Relaxed structures: amorphous As10In8P7Se75

A learned potential made each cell by melting and quenching, and DFT then relaxed it at 0 K.

A cell of the glass, with its volume free (As9In8P7Se73), relaxed in r2SCAN+rVV10:
97
Lattice="14.1458 0 0 0 14.1458 0 0 0 14.1458" pbc="T T T"
Se 4.439 12.622 0.121
Se 12.315 0.054 0.422
Se 6.541 13.586 0.413
Se 5.54 1.641 0.491
As 11.058 2.12 0.637
Se 5.185 4.736 0.65
Se 1.931 10.537 1.04
In 0.104 4.188 1.07
As 7.097 3.361 1.201
Se 12.277 6.1 1.39
Se 2.019 2.195 1.468
Se 5.451 9.628 1.488
As 2.671 6.83 1.573
Se 9.219 11.638 1.601
P 3.918 11.257 1.919
Se 9.416 1.208 2.191
Se 7.524 7.166 2.416
Se 10.5 5.171 2.472
Se 1.525 8.817 2.563
Se 12.399 9.916 2.582
As 0.363 0.979 2.805
Se 12.989 2.794 3.073
Se 10.154 10.038 3.083
Se 1.515 5.603 3.317
P 6.15 8.494 3.313
Se 5.28 1.849 3.683
In 2.938 3.4 3.75
Se 13.476 11.484 4.028
Se 3.89 11.565 4.156
Se 10.371 1.78 4.323
Se 11.741 13.606 4.418
Se 4.526 7.58 4.506
Se 7.672 4.485 4.641
Se 7.191 10.048 4.632
Se 10.439 6.179 4.673
In 3.651 14.093 4.762
Se 1.459 1.378 5.01
Se 12.646 6.671 5.037
Se 8.443 0.952 5.507
P 5.414 2.384 5.918
In 6.476 6.455 5.875
Se 8.321 8.481 5.945
Se 13.75 10.246 6.059
Se 4.069 4.127 6.16
As 7.623 3.004 6.542
Se 11.604 9.429 6.48
Se 11.84 13.462 6.705
Se 12.48 3.013 6.783
Se 4.904 0.497 7.015
Se 1.287 5.624 6.979
As 9.622 12.486 7.16
Se 4.053 11.381 7.449
In 12.564 5.515 7.513
Se 1.735 7.882 7.551
Se 10.159 6.58 7.957
Se 5.157 9.289 7.991
Se 10.861 2.097 8.271
Se 10.528 10.557 8.264
Se 6.567 6.703 8.458
Se 1.289 2.42 8.737
P 2.202 10.924 8.7
Se 1.304 12.966 8.659
Se 7.17 10.238 8.791
As 1.628 4.684 9.273
Se 9.041 4.999 9.345
Se 5.672 3.261 9.386
As 4.735 5.484 9.369
Se 9.519 13.202 9.48
P 5.927 13.249 9.701
Se 13.24 9.951 9.827
Se 7.784 0.575 9.861
In 0.773 7.98 10.042
Se 10.728 3.53 10.093
Se 13.615 5.652 10.078
In 3.447 1.985 10.158
Se 6.584 11.358 10.774
Se 12.498 0.204 10.947
Se 2.809 10.93 10.967
In 0.278 12.376 11.073
Se 4.549 14.045 11.28
Se 5.239 6.253 11.603
Se 2.77 8.661 11.585
P 12.04 9.947 11.801
Se 10.582 6.773 11.877
Se 2.807 3.472 12.218
As 5.12 3.974 12.442
Se 1.38 0.028 12.843
P 13.495 0.861 12.778
Se 13.294 3.066 12.837
Se 12.453 7.926 12.76
Se 8.031 9.215 12.937
Se 9.328 1.527 13.142
Se 13.435 11.078 13.169
Se 8.418 3.688 13.294
Se 8.995 7.169 13.556
Se 9.618 10.845 13.587
Se 1.333 6.164 13.892

A cell of the glass, with its volume free (As11In8P7Se76), relaxed in r2SCAN+rVV10:
102
Lattice="14.4177 0 0 0 14.4177 0 0 0 14.4177" pbc="T T T"
Se 8.737 4.768 0.241
Se 2.91 10.592 0.305
Se 11.552 0.051 0.416
In 6.99 6.776 0.38
P 9.609 13.308 0.446
Se 11.566 6.007 0.604
Se 0.266 1.221 0.742
Se 3.691 8.368 0.824
Se 13.091 9.142 1.238
Se 12.309 3.91 1.37
Se 1.483 5.595 1.518
P 5.462 3.404 1.655
As 1.914 14.047 1.725
Se 7.199 8.89 2.027
Se 5.294 5.517 2.135
Se 0.243 12.339 2.075
Se 7.411 2.445 2.371
Se 5.551 12.751 2.422
As 9.484 8.413 2.568
Se 9.086 13.716 2.622
Se 2.526 8.296 2.861
Se 3.916 2.432 2.977
Se 11.761 11.165 3.23
Se 0.968 4.16 3.279
In 5.792 0.664 3.527
P 13.119 4.054 3.508
As 11.39 13.544 3.542
Se 1.869 0.116 4.08
Se 9.765 10.281 4.129
Se 8.903 6.766 4.238
As 3.106 11.508 4.156
Se 12.966 2.042 4.286
Se 4.017 9.291 4.377
As 0.025 12.959 4.433
As 6.506 12.006 4.541
Se 13.508 7.503 4.555
Se 12.014 5.719 4.665
Se 6.858 7.918 4.705
Se 7.371 14.124 5.369
Se 3.842 6.013 5.486
Se 1.075 11.06 5.457
Se 9.716 3.439 5.742
Se 10.92 13.333 5.833
Se 4.515 12.312 5.929
In 11.163 1.415 6.512
Se 2.955 2.29 6.503
As 0.166 7.364 6.758
Se 6.375 3.056 7.062
Se 14.4 5.046 7.148
Se 6.972 7.055 7.102
P 4.768 6.858 7.287
Se 9.693 9.731 7.313
Se 7.444 10.497 7.316
In 2.509 4.704 7.356
Se 3.767 8.892 7.649
Se 1.601 13.614 7.62
As 8.619 3.419 7.889
Se 11.043 6.551 8.197
P 2.686 0.982 8.254
Se 12.785 8.116 8.254
Se 8.032 12.541 8.287
Se 9.157 1.105 8.408
Se 12.949 1.598 8.479
Se 4.766 0.249 8.844
Se 4.263 5.648 9.083
Se 5.555 2.412 9.167
Se 11.865 4.757 9.523
Se 14.344 11.059 9.501
In 13.947 13.752 9.518
Se 9.716 9.554 9.658
Se 1.849 2.143 9.991
Se 4.284 8.871 9.959
Se 7.81 6.265 10.178
Se 5.385 10.936 10.231
In 10.923 1.705 10.347
Se 9.026 11.728 10.332
Se 0.805 7.01 11.051
Se 1.255 0.206 11.309
Se 11.562 13.616 11.261
Se 8.697 2.73 11.49
As 7.24 8.2 11.494
Se 3.9 12.211 11.49
Se 11.815 5.58 11.701
P 14.229 10.641 11.656
In 9.259 5.3 12.117
Se 12.126 9.954 12.107
Se 1.327 9.08 12.259
Se 12.557 2.507 12.411
Se 2.142 5.68 12.417
P 12.763 0.335 12.832
Se 5.411 7.246 12.786
Se 0.332 12.318 12.958
Se 9.003 8.049 13.148
Se 7.962 14.023 13.635
Se 4.572 11.882 13.728
Se 1.689 2.505 13.828
Se 5.243 2.843 13.933
As 0.487 4.625 13.902
In 7.857 2.309 13.965
Se 13.328 7.374 14.162
As 12.143 10.978 14.29
Se 9.657 11.103 14.297

A cell of the glass, with its volume free (As9In8P7Se73), relaxed in r2SCAN+rVV10:
97
Lattice="14.2213 0 0 0 14.2213 0 0 0 14.2213" pbc="T T T"
P 3.935 7.738 0.04
Se 6.205 7.603 0.054
P 12.133 9.326 0.129
As 14.043 1.566 0.262
Se 3.801 9.897 0.481
Se 13.29 11.285 0.465
Se 2.751 13.149 0.611
Se 3.997 0.856 1.128
Se 10.872 13.846 1.488
Se 3.051 6.585 1.653
Se 9.381 7.981 1.748
Se 6.649 12.833 1.718
P 7.702 10.75 1.825
Se 11.627 3.336 2.006
Se 8.197 2.25 2.096
Se 11.58 8.775 2.285
As 12.244 12.159 2.529
Se 13.779 3.709 2.91
Se 14.202 5.985 2.917
In 3.059 9.025 3.01
Se 13.971 13.721 3.076
In 8.805 13.901 3.095
Se 7.51 5.579 3.248
Se 4.552 0.425 3.329
Se 0.376 9.265 3.274
Se 3.137 3.59 3.432
As 9.797 6.297 3.42
Se 5.932 8.68 3.614
Se 9.046 11.126 3.636
P 8.006 3.479 3.883
Se 3.389 11.43 4.323
Se 2.744 1.535 4.446
Se 4.722 4.543 4.927
In 0.946 12.355 4.893
Se 9.999 3.554 4.97
Se 13.477 6.776 5.124
Se 3.054 7.447 5.33
In 7.099 10.409 5.346
Se 6.353 2.913 5.356
P 5.306 7.486 5.485
Se 8.911 0.581 5.634
Se 9.636 7.62 5.576
Se 0.174 9.926 5.567
Se 5.827 12.72 5.712
Se 13.102 4.859 6.312
Se 1.109 3.963 6.504
In 3.072 10.002 6.566
P 7.711 13.278 6.725
Se 8.27 6.285 6.898
Se 5.665 9.021 7.162
Se 8.887 11.471 7.167
Se 0.677 13.76 7.18
As 9.766 4.43 7.322
Se 12.512 13.989 7.258
Se 12.112 1.953 7.848
Se 3.355 12.045 8.322
Se 7.961 3.266 8.385
Se 6.868 0.058 8.564
Se 1.071 3.1 8.643
Se 5.189 6.022 8.587
Se 1.981 8.515 8.587
Se 0.218 10.053 8.818
Se 11.798 7.556 9.214
P 8.692 1.258 9.293
Se 4.587 3.932 9.505
As 1.303 12.16 9.476
Se 9.878 12.083 10.031
Se 2.368 4.448 10.105
Se 13.826 6.799 10.114
Se 11.798 1.976 10.314
Se 9.09 9.878 10.457
Se 11.277 4.214 10.591
Se 8.385 6.588 10.667
Se 5.878 9.154 10.715
As 5.925 6.772 10.777
In 3.311 9.137 10.849
Se 3.272 0.789 10.876
As 11.054 8.712 11.222
Se 7.792 1.812 11.34
Se 12.614 10.596 11.359
As 1.207 1.769 11.476
Se 5.977 12.317 11.529
As 13.414 4.921 11.559
Se 1.888 11.089 11.765
Se 11.077 12.229 12.063
Se 2.965 6.976 12.399
In 3.676 12.951 12.422
Se 14.123 0.035 12.617
Se 8.595 5.364 12.734
Se 9.122 0.709 12.943
In 7.576 12.878 13.401
Se 1.568 2.954 13.572
Se 6.532 5.29 13.73
Se 12.886 5.971 13.732
Se 13.99 8.071 13.838
Se 12.034 2.905 13.931
Se 8.99 10.781 14.199

A cell of the glass, with its volume free (As11In8P7Se77), relaxed in r2SCAN+rVV10:
103
Lattice="14.425 0 0 0 14.425 0 0 0 14.425" pbc="T T T"
Se 10.718 8.11 0.044
Se 10.79 1.038 0.15
Se 7.5 0.037 0.468
Se 2.885 13.191 0.811
Se 12.326 9.614 0.925
Se 1.154 7.901 1.104
Se 7.609 9.973 1.125
P 0.974 12.145 1.08
As 6.864 2.322 1.191
In 10.008 4.664 1.193
Se 13.608 13.465 1.183
Se 1.664 2.346 1.526
Se 6.016 8.582 2.13
In 14.177 4.177 2.24
Se 12.112 5.908 2.237
Se 8.824 2.744 2.594
Se 4.263 10.017 2.74
Se 5.51 1.104 2.751
Se 9.245 10.316 2.814
Se 9.745 12.593 2.792
Se 8.832 6.722 3.079
Se 1.101 11.158 3.065
Se 5.261 4.654 3.409
Se 12.527 2.349 3.521
In 14.395 13.488 3.704
Se 1.313 5.362 3.99
As 10.902 6.617 4.319
Se 8.294 13.68 4.287
As 4.912 2.585 4.612
In 7.944 4.72 4.649
Se 1.314 1.111 4.682
Se 12.369 9.929 4.748
Se 14.301 8.556 5.027
Se 4.347 9.887 5.084
P 13.813 2.04 5.245
As 4.475 6.121 5.331
Se 14.084 5.773 5.578
Se 12.669 12.984 5.602
Se 10.389 4.784 5.719
Se 6.353 10.855 5.752
Se 6.929 2.572 5.913
Se 3.658 13.507 5.904
Se 9.144 12.6 6.219
Se 6.64 6.494 6.365
Se 9.339 8.637 6.49
P 12.737 0.546 6.563
Se 10.682 1.537 6.603
As 5.902 13.079 6.712
Se 14.057 3.584 6.794
Se 11.356 9.912 6.834
Se 1.588 11.087 6.811
Se 3.632 4.506 6.859
As 0.223 9.245 7.377
Se 1.984 7.459 7.457
Se 2.917 0.188 7.837
Se 9.488 14.334 7.782
In 6.03 4.403 8.03
Se 3.854 8.66 8.182
Se 9.294 7.59 8.532
Se 13.555 0.569 8.574
In 0.878 12.883 8.617
Se 8.632 4.147 8.836
Se 5.533 12.033 8.848
Se 5.852 2.088 9.412
Se 11.387 4.963 9.47
Se 13.671 5.69 9.511
Se 1.756 2.852 9.665
Se 8.153 9.414 9.662
As 8.135 2.143 10.035
Se 13.767 11.164 9.997
As 4.543 13.805 10.133
Se 11.637 12.082 10.202
P 4.121 7.823 10.282
Se 5.649 6.269 10.377
Se 14.183 3.628 10.582
Se 3.219 4.252 10.878
Se 2.507 12.637 10.958
Se 2.018 7.549 11.116
Se 4.758 9.712 11.341
Se 10.924 5.66 11.707
As 8.517 5.325 11.782
Se 8.17 8.595 11.822
Se 10.904 0.325 12.334
Se 8.114 3.024 12.33
Se 5.555 12.914 12.332
Se 13.674 8.011 12.351
As 10.41 9.343 12.377
As 11.748 12.487 12.574
Se 7.48 14.252 12.566
Se 0.182 1.372 12.771
In 2.362 14.339 12.942
P 3.194 3.465 12.984
Se 4.363 1.615 13.108
Se 9.649 11.487 13.197
In 2.888 7.364 13.585
Se 5.017 8.921 13.557
Se 0.872 10.888 13.623
P 1.158 2.998 13.941
Se 0.06 4.881 13.964
Se 8.398 6.047 14.082
Se 11.756 3.105 14.171
Se 4.152 5.038 14.153
P 14.166 8.958 14.178

A cell of the glass, with its volume free (As9In8P7Se73), relaxed in r2SCAN+rVV10:
97
Lattice="14.1535 0 0 0 14.1535 0 0 0 14.1535" pbc="T T T"
Se 8.368 1.937 0.147
Se 5.236 4.509 0.11
Se 12.604 4.034 0.326
Se 3.213 7.585 0.356
As 10.58 1.326 0.972
Se 11.811 9.306 0.997
In 9.303 8.254 1.21
Se 4.071 12.055 1.496
Se 1.325 6.987 1.652
Se 9.657 13.409 1.679
Se 4.387 1.554 1.842
Se 2.369 10.479 1.784
Se 7.653 3.1 2.087
Se 0.442 11.75 2.157
In 4.707 5.862 2.299
Se 0.908 1.319 2.478
As 13.351 4.198 2.646
Se 5.948 8.177 2.843
P 11.147 10.438 2.756
Se 11.558 12.668 2.914
Se 12.699 6.522 2.992
Se 8.99 10.238 3.024
Se 9.149 6.356 3.105
Se 6.401 1.447 3.238
Se 2.292 5.418 3.167
As 3.002 0.7 3.572
Se 11.372 3.581 3.892
P 7.219 6.85 4.095
Se 11.796 1.248 4.34
Se 6.09 4.992 4.445
Se 5.407 11.156 4.48
As 0.379 9.491 4.619
Se 14.064 1.126 4.677
Se 12.139 10.005 4.785
Se 3.066 2.701 5.051
Se 8.695 1.296 5.307
Se 5.066 13.364 5.349
Se 1.194 11.5 5.504
In 12.704 6.079 5.563
Se 3.365 7.767 5.904
P 9.807 8.082 5.898
Se 0.265 4.203 6.074
Se 7.512 7.778 6.136
In 3.565 10.481 6.174
Se 8.249 11.262 6.322
Se 4.911 2.249 6.443
Se 8.186 3.168 6.653
In 7.306 13.657 6.684
Se 13.984 8.265 6.824
Se 10.526 6.172 6.919
Se 11.351 12.89 7.242
P 1.836 7.328 7.408
Se 11.452 3.316 7.749
P 9.946 11.341 7.723
Se 1.319 5.208 7.911
Se 10.431 9.097 7.868
Se 14.033 0.961 8.055
Se 5.627 5.261 8.266
Se 4.028 1.869 8.583
Se 4.087 11.14 8.615
Se 9.294 2.824 8.667
Se 5.988 9.782 8.843
Se 7.06 0.079 9.199
Se 12.984 2.644 9.346
In 4.885 7.506 9.324
Se 13.455 13.28 9.348
Se 2.249 7.853 9.497
As 4.56 3.892 9.905
Se 9.46 11.433 9.915
As 9.316 13.837 9.943
Se 8.577 6.302 10.107
Se 13.618 10.374 10.289
Se 1.355 13.389 10.743
As 13.157 8.024 10.756
Se 1.866 1.473 11.144
Se 6.397 2.971 11.143
Se 11.931 5.161 11.146
P 10.252 6.405 11.562
Se 10.961 8.541 11.697
Se 5.285 7.235 12.008
As 6.682 12.201 11.973
In 7.13 5.28 12.111
Se 3.589 10.79 12.281
Se 8.643 13.609 12.256
In 1.018 10.325 12.364
Se 0.37 7.825 12.729
As 3.604 5.75 12.943
Se 11.771 0.689 13.005
Se 5.248 13.875 12.952
Se 12.023 12.555 13.141
Se 7.948 9.095 13.295
Se 1.757 2.127 13.444
Se 0.593 4.161 13.487
P 3.409 12.667 13.508
Se 9.315 5.83 13.581
Se 0.127 12.476 13.935
Se 7.013 11.062 14.116

A cell of the glass, with its volume free (As11In8P7Se77), relaxed in r2SCAN+rVV10:
103
Lattice="14.4494 0 0 0 14.4494 0 0 0 14.4494" pbc="T T T"
As 6.051 8.918 0.236
Se 11.537 7.119 0.409
Se 9.22 7.74 0.397
Se 6.747 5.012 0.558
As 6.295 2.642 0.752
Se 0.027 3.915 0.87
Se 3.999 10.132 0.892
Se 13.647 0.481 0.954
Se 11.137 11.978 1.164
Se 3.826 6.559 1.537
Se 0.086 6.15 1.694
Se 12.032 8.991 1.808
Se 10.037 4.49 2.044
Se 10.583 14.175 1.96
Se 3.446 1.187 2.071
Se 2.403 13.5 2.13
P 3.347 8.547 2.342
Se 8.278 13.848 2.43
As 9.681 9.084 2.454
P 0.257 14.049 2.603
In 1.432 2.727 2.737
Se 1.245 9.085 2.804
Se 8.759 2.888 3.173
Se 13.892 12.137 3.37
Se 5.088 12.452 3.533
Se 12.721 3.899 3.923
P 14.289 5.462 3.851
Se 0.247 0.965 4.333
Se 7.754 6.843 4.316
Se 10.008 7.508 4.294
Se 4.435 8.695 4.255
Se 6.808 11.069 4.312
Se 1.841 4.739 4.49
In 11.885 13.469 4.537
Se 5.135 4.647 4.702
Se 10.269 11.399 4.724
As 8.36 12.877 4.663
Se 4.997 1.39 5.108
Se 13.552 7.204 5.059
Se 10.581 1.285 5.243
In 7.644 4.071 5.215
In 2.115 9.45 5.391
Se 4.302 13.636 5.419
As 11.632 4.198 6.121
Se 14.283 10.712 6.102
Se 6.97 7.98 6.343
Se 6.929 1.583 6.496
In 4.869 6.269 6.637
Se 1.747 2.263 6.772
Se 13.127 5.947 7.007
Se 2.34 7.106 7.047
Se 12.792 13.58 7.135
P 11.473 0.885 7.23
Se 3.217 11.015 7.399
Se 8.862 4.558 7.519
Se 8.429 11.297 7.499
Se 12.624 2.727 7.829
Se 1.452 0.266 8.016
Se 14.283 9.543 8.146
Se 10.508 8.311 8.314
Se 9.683 0.564 8.607
In 6.594 3.204 8.601
Se 3.676 0.221 8.71
Se 2.132 3.581 8.652
In 7.893 6.802 8.654
As 10.462 10.726 8.715
P 2.001 9.982 8.853
Se 5.475 5.57 9.112
Se 6.122 9.048 9.163
Se 2.719 7.885 9.268
P 7.362 10.794 9.406
Se 3.946 2.391 9.695
P 9.886 2.332 10.063
Se 14.166 6.482 10.106
Se 5.878 12.365 10.106
Se 11.98 5.606 10.276
Se 12.94 12.041 10.525
As 10.857 7.682 10.687
Se 7.734 2.313 10.779
Se 9.146 10.777 10.786
Se 2.084 10.968 10.824
Se 8.766 6.679 11.124
Se 0.729 0.853 11.482
Se 13.991 2.869 11.457
As 14.257 10.239 11.56
Se 10.843 1.009 11.711
Se 7.011 13.509 11.829
Se 2.475 5.058 12.033
As 0.281 5.929 12.423
Se 5.406 8.338 12.489
As 12.91 13.08 12.718
Se 4.152 0.751 12.78
Se 12.145 2.531 12.913
Se 4.972 2.917 13.19
Se 10.763 12.047 13.337
In 3.335 7.08 13.408
Se 1.914 0.716 13.504
Se 0.889 8.06 13.46
Se 14.436 11.416 13.634
Se 6.186 12.655 13.84
Se 8.451 2.053 14.276
As 8.989 4.42 14.313
Se 7.556 10.782 14.32
